Relaxed structures: P-4m2 HgCdTe2(100) [zincblende (110)] on Fm-3m ThO2(110)

3 cells of HgCdTe2(100) on 4 of ThO2(110), with [011] along [1-10]; the film is strained by −1.0% and −1.5% in the plane and +1.4% along its normal. The learned potential PET-MAD placed the film on the substrate, for up to three pairs of terminations. DFT then relaxed up to 6 Å on each side of the interface, with the rest of the substrate held and the rest of the film rigid, and the same atoms of each slab alone.

The interface (15 Cd, 15 Hg, 80 O, 30 Te and 40 Th atoms), relaxed in r2SCAN+rVV10:
180
Lattice="7.9049 0 0 0 11.1792 0 0 0 56" pbc="T T F"
O 0 1.472 7.094
O 3.953 1.472 7.094
O 0 4.104 7.097
O 3.953 4.104 7.097
O 0 7.061 7.094
O 3.953 7.061 7.094
O 0 9.694 7.097
O 3.953 9.694 7.097
Th 1.982 2.789 7.2
Th 5.934 2.789 7.2
Th 1.982 8.378 7.2
Th 5.934 8.378 7.2
Th 0.002 5.585 8.871
Th 3.954 5.585 8.871
Th 0.002 11.175 8.871
Th 3.954 11.175 8.871
O 1.979 1.411 8.995
O 5.931 1.411 8.995
O 1.977 4.168 8.996
O 5.929 4.168 8.996
O 1.979 7 8.995
O 5.931 7 8.995
O 1.977 9.758 8.996
O 5.929 9.758 8.996
O 3.951 1.395 10.97
O 7.904 1.395 10.97
Th 1.978 2.793 10.989
Th 5.93 2.793 10.989
O -0.001 4.188 10.969
O 3.952 4.188 10.969
O 3.951 6.985 10.97
O 7.904 6.985 10.97
Th 1.978 8.383 10.989
Th 5.93 8.383 10.989
O -0.001 9.777 10.969
O 3.952 9.777 10.969
Th 0 0 12.94
Th 3.952 0 12.94
O 1.976 1.397 12.94
O 5.929 1.397 12.94
O 1.976 4.192 12.94
O 5.929 4.192 12.94
Th 0 5.59 12.94
Th 3.952 5.59 12.94
O 1.976 6.987 12.94
O 5.929 6.987 12.94
O 1.976 9.782 12.94
O 5.929 9.782 12.94
O 0 1.397 14.916
O 3.952 1.397 14.916
Th 1.976 2.795 14.916
Th 5.929 2.795 14.916
O 0 4.192 14.916
O 3.952 4.192 14.916
O 0 6.987 14.916
O 3.952 6.987 14.916
Th 1.976 8.384 14.916
Th 5.929 8.384 14.916
O 0 9.782 14.916
O 3.952 9.782 14.916
Th 0 0 16.892
Th 3.952 0 16.892
O 1.976 1.397 16.892
O 5.929 1.397 16.892
O 1.976 4.192 16.892
O 5.929 4.192 16.892
Th 0 5.59 16.892
Th 3.952 5.59 16.892
O 1.976 6.987 16.892
O 5.929 6.987 16.892
O 1.976 9.782 16.892
O 5.929 9.782 16.892
O 0 1.397 18.868
O 3.952 1.397 18.868
Th 1.976 2.795 18.868
Th 5.929 2.795 18.868
O 0 4.192 18.868
O 3.952 4.192 18.868
O 0 6.987 18.868
O 3.952 6.987 18.868
Th 1.976 8.384 18.868
Th 5.929 8.384 18.868
O 0 9.782 18.868
O 3.952 9.782 18.868
O 1.976 1.398 20.821
O 5.93 4.194 20.823
Th 3.96 5.591 20.806
Th 7.9 5.59 20.811
O 1.979 6.981 20.831
O 5.93 6.984 20.835
O 1.985 9.788 20.849
O 5.925 9.788 20.828
Th 0.006 11.175 20.82
Th 3.949 11.175 20.827
O 5.93 1.396 20.889
O 1.978 4.181 20.864
O 3.977 4.2 22.799
O 7.884 4.195 22.805
O -0.001 6.968 22.799
O 3.962 6.966 22.805
O 3.992 9.781 22.837
O 7.881 9.777 22.792
O 0.107 1.376 22.874
O 3.841 1.357 22.874
Th 1.985 2.824 22.866
Th 5.926 2.799 22.899
Th 1.977 8.377 22.883
Th 5.939 8.366 22.884
O 5.907 1.244 24.568
O 1.991 4.252 24.637
Th 3.956 5.598 24.634
Th 7.9 5.589 24.645
O 1.964 9.92 24.636
O 5.921 4.252 24.737
O 1.978 6.902 24.674
O 5.938 6.889 24.708
Th 3.994 11.125 24.689
Th 7.868 11.134 24.657
O 5.975 9.812 24.774
O 2.037 1.36 25.167
Cd 1.682 2.089 27.16
Te 4.249 8.545 27.476
Te 1.618 4.844 27.663
Te 6.93 1.067 27.753
Cd 6.685 9.551 28.282
Cd 4 6.004 28.505
Te 2.84 1.066 29.804
Hg 3.203 9.443 29.948
Hg 5.504 1.7 30.127
Te 5.705 4.607 30.11
Hg 0.445 5.584 30.056
Te 0.499 8.407 30.111
Te 7.015 0.977 32.367
Cd 1.759 1.897 32.362
Te 1.745 4.703 32.367
Cd 4.394 5.623 32.362
Te 4.38 8.429 32.367
Cd 7.029 9.35 32.362
Te 3.052 1.011 34.697
Hg 5.726 1.919 34.704
Te 5.687 4.738 34.697
Hg 0.456 5.645 34.704
Te 0.417 8.464 34.697
Hg 3.091 9.372 34.704
Te 7.015 0.977 37.039
Cd 1.759 1.897 37.034
Te 1.745 4.703 37.039
Cd 4.394 5.623 37.034
Te 4.38 8.429 37.039
Cd 7.029 9.35 37.034
Te 3.052 1.011 39.369
Hg 5.726 1.919 39.376
Te 5.687 4.738 39.369
Hg 0.456 5.645 39.376
Te 0.417 8.464 39.369
Hg 3.091 9.372 39.376
Te 7.015 0.977 41.71
Cd 1.759 1.897 41.706
Te 1.745 4.703 41.71
Cd 4.394 5.623 41.706
Te 4.38 8.429 41.71
Cd 7.029 9.35 41.706
Te 3.052 1.011 44.041
Hg 5.726 1.919 44.048
Te 5.687 4.738 44.041
Hg 0.456 5.645 44.048
Te 0.417 8.464 44.041
Hg 3.091 9.372 44.048
Te 7.07 0.969 46.346
Te 1.8 4.696 46.346
Te 4.435 8.422 46.346
Cd 1.842 1.87 46.458
Cd 4.477 5.597 46.458
Cd 7.112 9.323 46.458
Hg 5.34 2.199 48.12
Hg 0.071 5.925 48.12
Hg 2.705 9.652 48.12
Te 2.932 1.105 48.944
Te 5.567 4.832 48.944
Te 0.297 8.558 48.944

The strained slab of P-4m2 HgCdTe2(100) [zincblende (110)] alone (15 Cd, 15 Hg and 30 Te atoms), relaxed in r2SCAN+rVV10:
60
Lattice="7.9049 0 0 0 11.1792 0 0 0 34.56" pbc="T T F"
Te 7.022 1.061 6.532
Te 1.752 4.787 6.531
Te 4.388 8.514 6.532
Cd 1.528 2.149 7.377
Cd 4.163 5.876 7.375
Cd 6.798 9.602 7.378
Hg 5.952 1.802 9.001
Hg 0.682 5.528 9.001
Hg 3.318 9.255 9
Te 3.235 0.931 9.177
Te 5.868 4.657 9.177
Te 0.6 8.383 9.177
Cd 1.885 1.881 11.446
Cd 4.52 5.608 11.446
Cd 7.155 9.334 11.446
Te 7.141 0.961 11.451
Te 1.871 4.687 11.451
Te 4.506 8.414 11.451
Te 3.178 0.996 13.782
Hg 5.852 1.903 13.789
Te 5.812 4.722 13.782
Hg 0.582 5.63 13.789
Te 0.543 8.449 13.782
Hg 3.217 9.356 13.789
Te 7.141 0.961 16.123
Cd 1.885 1.881 16.118
Te 1.871 4.687 16.123
Cd 4.52 5.608 16.118
Te 4.506 8.414 16.123
Cd 7.155 9.334 16.118
Te 3.178 0.996 18.454
Hg 5.852 1.903 18.46
Te 5.812 4.722 18.454
Hg 0.582 5.63 18.46
Te 0.543 8.449 18.454
Hg 3.217 9.356 18.46
Te 7.141 0.961 20.795
Cd 1.885 1.881 20.79
Te 1.871 4.687 20.795
Cd 4.52 5.608 20.79
Te 4.506 8.414 20.795
Cd 7.155 9.334 20.79
Te 3.178 0.996 23.125
Hg 5.852 1.903 23.132
Te 5.812 4.722 23.125
Hg 0.582 5.63 23.132
Te 0.543 8.449 23.125
Hg 3.217 9.356 23.132
Te 7.196 0.954 25.431
Te 1.926 4.68 25.431
Te 4.561 8.407 25.431
Cd 1.968 1.855 25.543
Cd 4.603 5.581 25.543
Cd 7.238 9.308 25.543
Hg 5.466 2.183 27.204
Hg 0.196 5.91 27.204
Hg 2.831 9.636 27.204
Te 3.058 1.09 28.029
Te 5.693 4.816 28.029
Te 0.423 8.543 28.029

The interface (15 Cd, 15 Hg, 80 O, 30 Te and 40 Th atoms), relaxed in r2SCAN+rVV10:
180
Lattice="7.9049 0 0 0 11.1792 0 0 0 56" pbc="T T F"
O 0 1.472 6.95
O 3.953 1.472 6.95
O 0 4.104 6.953
O 3.953 4.104 6.953
O 0 7.061 6.95
O 3.953 7.061 6.95
O 0 9.694 6.953
O 3.953 9.694 6.953
Th 1.982 2.789 7.056
Th 5.934 2.789 7.056
Th 1.982 8.378 7.056
Th 5.934 8.378 7.056
Th 0.002 5.585 8.727
Th 3.954 5.585 8.727
Th 0.002 11.175 8.727
Th 3.954 11.175 8.727
O 1.979 1.411 8.852
O 5.931 1.411 8.852
O 1.977 4.168 8.853
O 5.929 4.168 8.853
O 1.979 7 8.852
O 5.931 7 8.852
O 1.977 9.758 8.853
O 5.929 9.758 8.853
O 3.951 1.395 10.827
O 7.904 1.395 10.827
Th 1.978 2.793 10.846
Th 5.93 2.793 10.846
O -0.001 4.188 10.825
O 3.952 4.188 10.825
O 3.951 6.985 10.827
O 7.904 6.985 10.827
Th 1.978 8.383 10.846
Th 5.93 8.383 10.846
O -0.001 9.777 10.825
O 3.952 9.777 10.825
Th 0 0 12.796
Th 3.952 0 12.796
O 1.976 1.397 12.796
O 5.929 1.397 12.796
O 1.976 4.192 12.796
O 5.929 4.192 12.796
Th 0 5.59 12.796
Th 3.952 5.59 12.796
O 1.976 6.987 12.796
O 5.929 6.987 12.796
O 1.976 9.782 12.796
O 5.929 9.782 12.796
O 0 1.397 14.772
O 3.952 1.397 14.772
Th 1.976 2.795 14.772
Th 5.929 2.795 14.772
O 0 4.192 14.772
O 3.952 4.192 14.772
O 0 6.987 14.772
O 3.952 6.987 14.772
Th 1.976 8.384 14.772
Th 5.929 8.384 14.772
O 0 9.782 14.772
O 3.952 9.782 14.772
Th 0 0 16.748
Th 3.952 0 16.748
O 1.976 1.397 16.748
O 5.929 1.397 16.748
O 1.976 4.192 16.748
O 5.929 4.192 16.748
Th 0 5.59 16.748
Th 3.952 5.59 16.748
O 1.976 6.987 16.748
O 5.929 6.987 16.748
O 1.976 9.782 16.748
O 5.929 9.782 16.748
O 0 1.397 18.724
O 3.952 1.397 18.724
Th 1.976 2.795 18.724
Th 5.929 2.795 18.724
O 0 4.192 18.724
O 3.952 4.192 18.724
O 0 6.987 18.724
O 3.952 6.987 18.724
Th 1.976 8.384 18.724
Th 5.929 8.384 18.724
O 0 9.782 18.724
O 3.952 9.782 18.724
Th 0 0.001 20.666
Th 3.953 0.002 20.668
O 1.972 1.397 20.698
O 5.931 1.397 20.7
O 1.976 4.194 20.702
O 5.928 4.192 20.701
Th 3.955 5.589 20.668
Th 7.902 5.588 20.671
O 1.974 6.985 20.702
O 5.931 6.983 20.689
O 1.979 9.786 20.688
O 5.927 9.783 20.7
O 0 1.385 22.683
O 3.946 1.389 22.668
O 3.953 4.205 22.68
O 7.902 4.207 22.682
O 3.976 6.971 22.666
O 7.883 6.971 22.679
Th 1.978 8.383 22.743
O 0.011 9.794 22.659
O 3.948 9.792 22.674
Th 1.975 2.797 22.763
Th 5.925 2.794 22.764
Th 5.931 8.385 22.76
Th 0.001 5.593 24.501
Th 3.953 5.591 24.489
O 1.987 6.9 24.516
Th 0.01 11.172 24.484
Th 3.941 11.175 24.491
O 1.982 1.318 24.6
O 5.909 1.318 24.588
O 1.97 4.265 24.594
O 5.934 4.269 24.599
O 5.916 6.913 24.632
O 1.964 9.858 24.583
O 5.954 9.864 24.559
Te 7.174 2.295 27.385
Te 4.597 9.697 27.633
Te 1.948 5.934 27.659
Hg 1.669 3.242 28.32
Hg 4.404 7.051 28.332
Hg 6.997 10.879 28.347
Cd 6.168 2.978 29.939
Cd 3.457 10.515 30.037
Te 3.46 2.146 30.133
Te 6.079 5.818 30.136
Cd 0.823 6.793 30.054
Te 0.784 9.614 30.13
Te 7.33 2.174 32.421
Hg 2.099 3.082 32.428
Te 2.06 5.901 32.421
Hg 4.734 6.808 32.428
Te 4.695 9.627 32.421
Hg 7.369 10.534 32.428
Te 3.388 2.139 34.762
Cd 6.037 3.06 34.757
Te 6.023 5.866 34.762
Cd 0.768 6.786 34.757
Te 0.753 9.592 34.762
Cd 3.402 10.512 34.757
Te 7.33 2.174 37.093
Hg 2.099 3.082 37.099
Te 2.06 5.901 37.093
Hg 4.734 6.808 37.099
Te 4.695 9.627 37.093
Hg 7.369 10.534 37.099
Te 3.388 2.139 39.434
Cd 6.037 3.06 39.429
Te 6.023 5.866 39.434
Cd 0.768 6.786 39.429
Te 0.753 9.592 39.434
Cd 3.402 10.512 39.429
Te 7.33 2.174 41.764
Hg 2.099 3.082 41.771
Te 2.06 5.901 41.764
Hg 4.734 6.808 41.771
Te 4.695 9.627 41.764
Hg 7.369 10.534 41.771
Te 3.388 2.139 44.106
Cd 6.037 3.06 44.101
Te 6.023 5.866 44.106
Cd 0.768 6.786 44.101
Te 0.753 9.592 44.106
Cd 3.402 10.512 44.101
Te 7.387 2.11 46.374
Te 2.117 5.836 46.374
Te 4.752 9.563 46.374
Hg 2.2 2.982 46.559
Hg 4.835 6.709 46.559
Hg 7.47 10.435 46.559
Cd 5.681 3.326 48.176
Cd 0.411 7.053 48.176
Cd 3.046 10.779 48.176
Te 3.272 2.236 49.025
Te 5.907 5.963 49.025
Te 0.637 9.689 49.025

The strained slab of P-4m2 HgCdTe2(100) [zincblende (110)] alone (15 Cd, 15 Hg and 30 Te atoms), relaxed in r2SCAN+rVV10:
60
Lattice="7.9049 0 0 0 11.1792 0 0 0 34.56" pbc="T T F"
Te 7.243 2.249 6.548
Te 1.973 5.975 6.548
Te 4.608 9.702 6.548
Hg 1.726 3.356 7.386
Hg 4.361 7.082 7.386
Hg 6.996 10.809 7.385
Cd 6.132 3.032 8.997
Cd 0.862 6.759 8.997
Cd 3.497 10.485 8.997
Te 3.459 2.128 9.153
Te 6.094 5.855 9.153
Te 0.824 9.581 9.153
Te 7.34 2.175 11.426
Hg 2.109 3.082 11.433
Te 2.07 5.901 11.426
Hg 4.744 6.809 11.433
Te 4.705 9.627 11.426
Hg 7.379 10.535 11.433
Te 3.398 2.14 13.767
Cd 6.048 3.06 13.762
Te 6.033 5.866 13.767
Cd 0.778 6.787 13.762
Te 0.763 9.593 13.767
Cd 3.413 10.513 13.762
Te 7.34 2.175 16.098
Hg 2.109 3.082 16.104
Te 2.07 5.901 16.098
Hg 4.744 6.809 16.104
Te 4.705 9.627 16.098
Hg 7.379 10.535 16.104
Te 3.398 2.14 18.439
Cd 6.048 3.06 18.434
Te 6.033 5.866 18.439
Cd 0.778 6.787 18.434
Te 0.763 9.593 18.439
Cd 3.413 10.513 18.434
Te 7.34 2.175 20.77
Hg 2.109 3.082 20.776
Te 2.07 5.901 20.77
Hg 4.744 6.809 20.776
Te 4.705 9.627 20.77
Hg 7.379 10.535 20.776
Te 3.398 2.14 23.111
Cd 6.048 3.06 23.106
Te 6.033 5.866 23.111
Cd 0.778 6.787 23.106
Te 0.763 9.593 23.111
Cd 3.413 10.513 23.106
Te 7.397 2.11 25.379
Te 2.127 5.837 25.379
Te 4.762 9.563 25.379
Hg 2.21 2.983 25.564
Hg 4.845 6.709 25.564
Hg 7.48 10.435 25.564
Cd 5.691 3.327 27.181
Cd 0.421 7.053 27.181
Cd 3.056 10.78 27.181
Te 3.282 2.237 28.03
Te 5.917 5.963 28.03
Te 0.648 9.689 28.03
